Relaxed surfaces of MoNb2CN2 (Amm2)

Miller indices refer to the conventional cell with roughly a = 2.8 Å, b = 2.9 Å, c = 15.2 Å. A slab's termination, or an adsorbate's site, needn't be the most stable one. Unless it was free, the lattice is the bulk crystal's, which may come from another functional.

A (001) slab (2 C, 2 Mo, 4 N and 4 Nb atoms), relaxed in PBEsol with the first 4 atoms held:
12
Lattice="2.8344 0 0 0 2.927 0 0 0 28.2944" pbc="T T F"
Nb 0 0 12.484
N 1.417 1.464 13.313
Mo 0 1.464 14.981
C 1.417 0 15.802
Mo 0 0 7.448
C 1.417 1.464 8.191
Nb 0 1.464 9.92
N 1.417 0 10.794
Nb 0 0 17.521
N 1.417 1.464 18.37
Nb 0 1.464 20.128
N 1.417 0 20.721

A (013) slab (5 C, 5 Mo, 10 N and 10 Nb atoms), relaxed in PBEsol with the first 12 atoms held:
30
Lattice="2.8344 0 0 0 8.7692 0 0 0 25.7873" pbc="T T F"
Nb 0 1.475 10.781
Mo 0 4.399 10.78
Nb 0 7.294 10.796
N 1.417 1.456 12.482
C 1.417 4.422 12.457
N 1.417 7.308 12.478
Nb 0 2.94 13.314
Mo 0 5.865 13.313
Nb 0 8.759 13.33
N 1.417 0.005 15.012
N 1.417 2.922 15.016
C 1.417 5.887 14.991
N 1.417 4.383 7.594
N 1.417 7.283 7.592
C 1.417 1.534 7.722
Nb 0 5.828 8.205
Nb 0 8.734 8.2
Mo 0 2.967 8.254
N 1.417 5.842 9.944
N 1.417 8.759 9.947
C 1.417 2.957 9.954
Mo 0 7.318 15.832
Nb 0 1.462 15.875
Nb 0 4.406 15.86
C 1.417 7.338 17.515
N 1.417 1.488 17.554
N 1.417 4.39 17.555
Mo 0 8.762 18.27
Nb 0 2.929 18.391
Nb 0 5.892 18.379

A (015) slab (5 C, 5 Mo, 10 N and 10 Nb atoms), relaxed in PBEsol with the first 12 atoms held:
30
Lattice="2.8344 0 0 0 10.5437 0 0 0 25.121" pbc="T T F"
Nb 0 5.289 10.685
N 1.417 0.816 10.931
Nb 0 2.429 11.409
C 1.417 8.553 11.605
Mo 0 10.16 12.088
N 1.417 5.68 12.341
Nb 0 7.321 12.792
N 1.417 2.848 13.039
Nb 0 4.461 13.516
C 1.417 0.04 13.712
Mo 0 1.647 14.196
N 1.417 7.712 14.448
C 1.417 4.596 7.683
Mo 0 5.969 7.954
N 1.417 1.633 8.306
Nb 0 3.172 8.567
N 1.417 9.362 9.01
Nb 0 0.385 9.26
C 1.417 6.555 9.515
Mo 0 8.177 9.979
N 1.417 3.64 10.239
Nb 0 9.378 14.896
N 1.417 4.899 15.177
Nb 0 6.525 15.698
C 1.417 2.06 15.792
Mo 0 3.59 16.183
N 1.417 9.839 16.533
Nb 0 0.916 17.016
N 1.417 7.186 17.177
Nb 0 8.596 17.624

A (019) slab (7 C, 7 Mo, 14 N and 14 Nb atoms), relaxed in PBEsol with the first 18 atoms held:
42
Lattice="2.8344 0 0 0 15.2024 0 0 0 26.5205" pbc="T T F"
Nb 0 0.019 11.796
C 1.417 3.409 11.775
Mo 0 5.087 11.794
N 1.417 8.456 11.811
Nb 0 10.138 11.823
N 1.417 13.52 11.817
C 1.417 5.945 13.236
N 1.417 0.854 13.278
Nb 0 2.555 13.257
Mo 0 7.623 13.256
N 1.417 10.992 13.272
Nb 0 12.674 13.284
Nb 0 0.008 14.746
N 1.417 3.39 14.74
Nb 0 5.091 14.719
C 1.417 8.481 14.698
Mo 0 10.159 14.717
N 1.417 13.528 14.734
Mo 0 12.618 7.544
C 1.417 11.224 7.657
Mo 0 0.029 8.949
Nb 0 10.067 8.885
C 1.417 13.637 8.885
N 1.417 8.514 9.068
C 1.417 0.899 10.341
Nb 0 7.561 10.333
Nb 0 12.701 10.346
Mo 0 2.5 10.386
N 1.417 10.984 10.367
N 1.417 5.989 10.539
N 1.417 0.961 15.988
C 1.417 10.982 16.146
Mo 0 12.552 16.092
Nb 0 2.531 16.235
N 1.417 5.94 16.189
Nb 0 7.649 16.168
N 1.417 3.509 17.489
N 1.417 8.522 17.625
Nb 0 10.218 17.642
Nb 0 5.046 17.673
N 1.417 6.122 18.934
Nb 0 7.582 19
